Relaxed structures from a DFT study of the midpoint of the slip by 1/6[11-2] on (111) in a random fcc Au0.917Pt0.083 alloy

They can include metastable forms and reference structures, such as a clean host or a free molecule. Learned potentials proposed many of the starting structures, and made any amorphous part.

The alloy (Au66Pt6), relaxed in r2SCAN with the slip held at 50% of its length:
72
Lattice="8.712 -5.0299 0 0 10.0598 0 -0.726 0.4192 14.3191" pbc="T T T"
Au 2.171 -1.251 1.316
Au 5.089 -1.26 1.343
Au 7.976 -1.279 1.284
Au 0.726 1.236 1.341
Au 3.631 1.267 1.328
Au 2.161 3.787 1.329
Au 5.097 3.78 1.305
Au 0.687 6.313 1.334
Au 3.618 6.286 1.308
Au 6.565 6.261 1.286
Au 6.546 1.278 1.368
Pt 7.998 3.744 1.372
Au 5.102 -2.939 3.698
Au 7.976 -2.924 3.705
Au 3.635 -0.422 3.71
Au 6.558 -0.388 3.726
Au 2.159 2.101 3.709
Au 5.075 2.094 3.721
Pt 7.989 2.1 3.721
Au 0.705 4.648 3.702
Au 3.63 4.609 3.697
Au 6.552 4.587 3.68
Au 2.192 7.127 3.712
Au 0.71 9.611 3.703
Au 7.978 -4.593 6.083
Au 3.649 -2.094 6.092
Au 6.538 -2.055 6.101
Au 2.152 0.421 6.065
Au 5.085 0.407 6.101
Pt 7.999 0.446 6.051
Au 3.622 2.927 6.09
Au 6.556 2.909 6.061
Au 0.707 2.976 6.08
Au 2.184 5.448 6.087
Au 5.101 5.433 6.057
Au 0.717 7.941 6.07
Au 7.977 -1.234 8.446
Au 6.528 1.235 8.431
Au 5.098 3.768 8.437
Au 0.715 6.271 8.437
Au 3.655 6.306 8.445
Au 2.182 8.792 8.437
Au 6.53 -3.741 8.455
Pt 5.071 -1.256 8.465
Au 3.633 1.239 8.452
Au 0.722 1.261 8.453
Au 2.183 3.773 8.466
Au 7.987 3.778 8.453
Au 5.085 -2.917 10.813
Au 7.993 -2.919 10.842
Au 3.626 -0.419 10.803
Au 6.538 -0.436 10.814
Au 2.17 2.113 10.828
Au 5.097 2.096 10.836
Au 7.986 2.067 10.821
Pt 0.73 4.604 10.796
Au 3.617 4.615 10.812
Au 6.54 4.602 10.824
Au 2.151 7.106 10.814
Au 0.716 9.642 10.835
Au 3.649 -2.09 13.198
Pt 6.516 -2.103 13.182
Au 2.191 0.421 13.187
Au 5.12 0.402 13.223
Au 7.997 0.389 13.168
Au 0.694 2.934 13.202
Au 3.642 2.921 13.199
Au 6.549 2.946 13.247
Au 2.157 5.432 13.178
Au 5.068 5.468 13.168
Au 7.948 5.455 13.247
Au 0.732 7.966 13.208

The alloy (Au66Pt6), relaxed in r2SCAN with the slip held at 50% of its length:
72
Lattice="8.712 -5.0299 0 0 10.0598 0 0 -0.8383 14.3204" pbc="T T T"
Au 7.263 -4.194 1.223
Au 2.896 -1.675 1.236
Au 5.823 -1.699 1.24
Au 8.698 -1.692 1.219
Au 1.454 0.814 1.233
Au 4.376 0.835 1.249
Au 2.888 3.339 1.244
Au 5.826 3.368 1.234
Au 4.328 5.853 1.241
Pt 0.003 8.4 1.224
Au 7.294 0.865 1.288
Au 1.416 5.887 1.284
Au 8.704 -4.194 3.682
Au 4.363 -1.671 3.68
Au 7.28 -1.641 3.702
Au 2.888 0.845 3.684
Au 5.81 0.837 3.707
Au 4.355 3.349 3.681
Au 7.286 3.324 3.656
Au 1.432 3.398 3.685
Pt 0.006 5.85 3.736
Au 2.911 5.882 3.704
Au 5.821 5.869 3.682
Au 1.426 8.356 3.658
Au 2.878 -0.838 6.046
Au 5.824 4.177 6.046
Au 7.267 -3.315 6.085
Au 5.813 -0.852 6.09
Au 1.434 1.716 6.061
Au 4.345 1.669 6.08
Au 7.279 1.654 6.058
Pt 0.013 4.212 6.058
Au 2.909 4.193 6.079
Au 8.705 4.206 6.068
Au 1.445 6.692 6.065
Au 4.377 6.712 6.08
Au 8.707 -2.493 8.438
Au 1.448 0.004 8.437
Au 4.359 -0.021 8.441
Au 7.252 -0.022 8.426
Au 5.818 2.511 8.43
Au 1.444 5.017 8.433
Au 4.38 5.049 8.444
Au 7.255 5.062 8.441
Au 0 7.55 8.444
Au 2.912 7.534 8.429
Pt 5.8 -2.516 8.455
Au 2.907 2.517 8.458
Au 4.355 -1.679 10.792
Au 7.264 -1.695 10.801
Au 5.818 0.839 10.823
Au 0.006 0.854 10.826
Au 2.899 0.857 10.811
Au 7.259 3.347 10.803
Pt 1.457 3.353 10.794
Au 4.338 3.361 10.813
Au 0.004 5.838 10.812
Au 2.874 5.848 10.817
Au 5.813 5.884 10.81
Au 1.449 8.379 10.814
Pt 7.246 -3.366 13.176
Au 5.841 -0.86 13.2
Au 8.705 -0.877 13.16
Au 2.929 -0.831 13.163
Au 1.433 1.677 13.167
Au 4.371 1.677 13.193
Au 7.276 1.673 13.202
Au 2.869 4.186 13.185
Au 5.799 4.214 13.164
Au 8.701 4.196 13.187
Au 1.444 6.714 13.208
Au 4.363 6.707 13.178

The alloy (Au66Pt6), relaxed in r2SCAN with the slip held at 50% of its length:
72
Lattice="8.712 -5.0299 0 0 10.0598 0 0.726 0.4192 14.3229" pbc="T T T"
Au 5.826 -1.684 1.216
Au 8.701 -1.694 1.197
Au 1.454 0.81 1.222
Au 4.374 0.841 1.232
Au 7.286 0.868 1.244
Au 2.884 3.349 1.227
Pt 8.711 3.345 1.235
Au 5.815 3.364 1.219
Au 1.425 5.89 1.232
Au 4.331 5.86 1.218
Au 7.265 5.855 1.211
Au 2.904 8.387 1.217
Au 8.703 -3.332 3.615
Au 4.358 -0.847 3.602
Au 7.275 -0.807 3.611
Au 2.888 1.673 3.607
Au 5.828 1.677 3.631
Pt 8.736 1.692 3.596
Au 1.429 4.226 3.602
Au 4.357 4.179 3.608
Au 7.286 4.174 3.573
Au 2.899 6.699 3.616
Au 5.806 6.703 3.596
Au 1.43 9.196 3.592
Au 0.727 0.426 6.048
Au 3.614 0.423 6.043
Au 7.999 2.899 6.015
Au 2.162 2.977 6.048
Au 6.546 5.43 6.024
Pt 0.722 5.474 6.011
Au 5.115 -2.087 6.066
Au 7.994 -2.062 6.075
Au 6.544 0.406 6.072
Au 5.068 2.93 6.069
Au 3.623 5.457 6.059
Au 2.175 7.952 6.051
Au 7.98 -3.742 8.43
Au 3.639 -1.269 8.428
Au 5.089 1.238 8.432
Au 7.983 1.236 8.411
Au 2.172 1.26 8.433
Au 0.721 3.793 8.428
Au 3.632 3.777 8.448
Au 6.548 3.77 8.415
Au 2.165 6.271 8.422
Au 5.104 6.308 8.431
Au 0.721 8.806 8.427
Pt 6.528 -1.256 8.456
Au 6.539 -2.92 10.803
Au 2.172 -0.423 10.808
Au 5.082 -0.419 10.787
Au 7.992 -0.44 10.796
Au 0.73 2.109 10.822
Au 3.627 2.116 10.803
Au 6.547 2.1 10.813
Pt 2.18 4.606 10.784
Au 5.065 4.618 10.8
Au 7.987 4.605 10.799
Au 0.729 7.096 10.801
Au 3.6 7.106 10.809
Au 0.718 5.406 13.144
Au 5.089 -2.095 13.166
Pt 7.972 -2.118 13.176
Au 0.716 0.422 13.192
Au 3.655 0.43 13.154
Au 6.566 0.399 13.182
Au 2.162 2.931 13.158
Au 5.097 2.937 13.184
Au 8.006 2.937 13.195
Au 3.595 5.442 13.166
Au 6.523 5.47 13.155
Au 2.166 7.979 13.199

The alloy (Au66Pt6), relaxed in r2SCAN with the slip held at 50% of its length:
72
Lattice="8.712 -5.0299 0 0 10.0598 0 -0.726 0.4192 14.3205" pbc="T T T"
Au 2.908 -1.674 1.208
Au 5.829 -1.685 1.212
Au 1.453 0.81 1.205
Au 4.369 0.838 1.213
Au 7.284 0.868 1.233
Au -0.013 3.336 1.185
Au 2.881 3.352 1.22
Au 5.814 3.365 1.208
Au 1.428 5.893 1.229
Au 4.333 5.862 1.21
Au 7.262 5.851 1.202
Pt 0.003 8.374 1.236
Au 5.819 -3.355 3.587
Au 4.368 -0.843 3.586
Au 7.275 -0.8 3.595
Au -0.001 1.685 3.581
Au 2.887 1.678 3.585
Au 5.806 1.674 3.599
Au 1.428 4.224 3.585
Au 4.352 4.19 3.591
Au 7.278 4.166 3.566
Pt 0.006 6.714 3.574
Au 2.917 6.707 3.607
Au 1.437 9.192 3.567
Au 2.884 0.003 5.941
Pt -0.002 5.057 5.92
Au 1.428 7.523 5.943
Au 4.365 -2.502 6.002
Au 7.278 -2.483 5.959
Au 0.001 0.012 5.963
Au 5.806 -0.016 6.01
Au 4.359 2.514 5.97
Au 7.285 2.477 5.952
Au 1.44 2.558 5.977
Au 2.901 5.034 5.996
Au 5.831 5.02 5.956
Au 6.531 -3.736 8.404
Pt 5.093 -1.254 8.44
Au 7.995 -1.235 8.384
Au 0.718 1.246 8.416
Au 3.633 1.233 8.401
Au 6.509 1.256 8.424
Au 2.172 3.773 8.437
Au 5.073 3.783 8.412
Au 7.98 3.766 8.403
Au 0.727 6.26 8.384
Au 3.655 6.316 8.435
Au 2.196 8.783 8.386
Au 5.091 -2.919 10.798
Au 7.991 -2.922 10.809
Au 3.632 -0.421 10.769
Au 6.547 -0.443 10.784
Au 2.173 2.113 10.789
Au 5.089 2.101 10.816
Au 7.993 2.067 10.788
Pt 0.722 4.61 10.774
Au 3.607 4.619 10.799
Au 6.538 4.605 10.785
Au 2.144 7.11 10.797
Au 0.723 9.634 10.789
Au 2.203 0.426 13.139
Au 7.979 0.379 13.136
Au 0.71 2.932 13.146
Au 5.072 5.47 13.146
Au 3.638 -2.094 13.159
Pt 6.521 -2.119 13.168
Au 5.116 0.396 13.171
Au 3.641 2.937 13.177
Au 6.554 2.938 13.188
Au 2.142 5.446 13.16
Au 7.977 5.448 13.181
Au 0.713 7.98 13.192

The alloy (Au66Pt6), relaxed in r2SCAN with the slip held at 50% of its length:
72
Lattice="8.712 -5.0299 0 0 10.0598 0 0 -0.8383 14.3239" pbc="T T T"
Au 7.266 -4.211 1.198
Au 2.905 -1.672 1.192
Au 5.828 -1.683 1.202
Au 8.701 -1.693 1.183
Au 1.452 0.809 1.202
Au 4.367 0.84 1.198
Au 7.283 0.865 1.223
Au 2.883 3.353 1.21
Au 5.815 3.362 1.196
Au 1.427 5.893 1.217
Au 4.335 5.864 1.199
Pt 0.003 8.372 1.224
Au 5.825 -3.355 3.577
Au 8.708 -3.344 3.583
Au 1.435 -0.865 3.559
Au 4.364 -0.843 3.568
Au 7.279 -0.804 3.586
Au 2.887 1.678 3.577
Au 5.8 1.673 3.586
Au 1.431 4.226 3.575
Au 4.354 4.186 3.577
Au 7.28 4.166 3.553
Pt 0.003 6.716 3.565
Au 2.917 6.708 3.585
Au 2.878 0.001 5.93
Au 7.281 2.488 5.925
Au 5.827 5.013 5.935
Pt 0.011 5.064 5.904
Au 1.439 7.528 5.921
Au 8.704 -5.011 5.955
Au 4.373 -2.518 5.963
Au 7.27 -2.47 5.967
Au 5.81 -0.014 5.965
Au 4.349 2.503 5.967
Au 1.437 2.558 5.956
Au 2.911 5.025 5.965
Au 7.249 -4.149 8.34
Au 2.904 -1.684 8.303
Pt 5.802 -1.686 8.331
Au 4.369 0.799 8.338
Au 7.262 0.808 8.308
Au 1.441 0.85 8.337
Au 5.822 3.347 8.32
Au 0.002 3.39 8.329
Au 8.706 3.371 8.324
Au 1.442 5.871 8.299
Au 4.373 5.877 8.345
Au 2.908 3.338 8.363
Au 4.353 -1.657 10.735
Au 8.709 -4.173 10.802
Au 7.26 -1.708 10.761
Au 5.827 0.837 10.78
Au 2.891 0.874 10.77
Pt 1.454 3.348 10.773
Au 7.266 3.335 10.775
Au 4.345 3.362 10.783
Au 0.012 5.825 10.766
Au 2.876 5.856 10.771
Au 5.811 5.876 10.793
Au 1.445 8.379 10.771
Au 8.702 -0.883 13.128
Au 2.926 -0.828 13.125
Au 5.798 4.211 13.146
Au 4.361 6.716 13.144
Pt 7.246 -3.379 13.173
Au 5.841 -0.86 13.156
Au 1.437 1.672 13.151
Au 4.37 1.679 13.16
Au 7.282 1.676 13.175
Au 2.872 4.193 13.15
Au 8.703 4.192 13.173
Au 1.439 6.722 13.178

The alloy (Au66Pt6), relaxed in r2SCAN with the slip held at 50% of its length:
72
Lattice="8.712 -5.0299 0 0 10.0598 0 0.726 0.4192 14.3244" pbc="T T T"
Au 5.83 -1.679 1.197
Au 8.704 -1.695 1.17
Au 1.451 0.811 1.186
Au 4.365 0.842 1.185
Au 7.286 0.869 1.216
Au 2.878 3.348 1.19
Pt 8.718 3.34 1.225
Au 5.812 3.362 1.18
Au 7.264 5.849 1.184
Au 1.424 5.891 1.211
Au 4.34 5.866 1.2
Au 2.905 8.386 1.181
Au 7.279 4.165 3.543
Au 8.707 -3.345 3.572
Au 4.364 -0.839 3.561
Au 7.28 -0.803 3.58
Au 2.885 1.678 3.562
Au 5.802 1.674 3.576
Pt 8.716 1.683 3.568
Au 1.431 4.224 3.566
Au 4.353 4.186 3.564
Au 2.915 6.711 3.58
Au 5.827 6.707 3.571
Au 1.436 9.192 3.552
Au 2.876 0 5.917
Pt 8.724 0.031 5.905
Au 4.348 2.505 5.946
Au 7.283 2.488 5.916
Au 1.435 2.555 5.942
Au 2.909 5.03 5.947
Au 5.828 5.013 5.919
Au 8.705 5.046 5.941
Au 1.44 7.525 5.927
Au 7.267 -2.474 5.961
Au 5.813 -0.013 5.957
Au 4.373 7.55 5.951
Pt 5.8 -1.679 8.32
Au 8.702 -1.652 8.308
Au 1.445 0.84 8.314
Au 4.36 0.816 8.304
Au 7.254 0.812 8.291
Au 2.911 3.356 8.324
Au 5.822 3.352 8.299
Au 8.711 3.361 8.314
Au 1.441 5.857 8.298
Au 4.377 5.885 8.305
Au 7.261 5.903 8.322
Au 2.909 8.371 8.302
Au 8.743 -3.324 10.735
Au 4.365 -0.851 10.666
Au 7.277 -0.862 10.706
Au 2.908 1.684 10.675
Au 5.813 1.677 10.692
Au 8.698 1.655 10.683
Pt 1.453 4.192 10.656
Au 4.331 4.202 10.697
Au 7.257 4.192 10.693
Au 2.863 6.684 10.702
Au 5.805 6.718 10.673
Au 1.448 9.217 10.705
Au 5.105 -2.084 13.131
Au 3.65 0.425 13.108
Au 6.57 0.415 13.149
Au 2.137 2.922 13.094
Au 5.084 2.942 13.135
Au 0.715 5.397 13.099
Au 6.523 5.475 13.114
Pt 7.972 -2.113 13.158
Au 0.714 0.404 13.168
Au 8.013 2.94 13.156
Au 3.612 5.454 13.155
Au 2.169 7.964 13.164
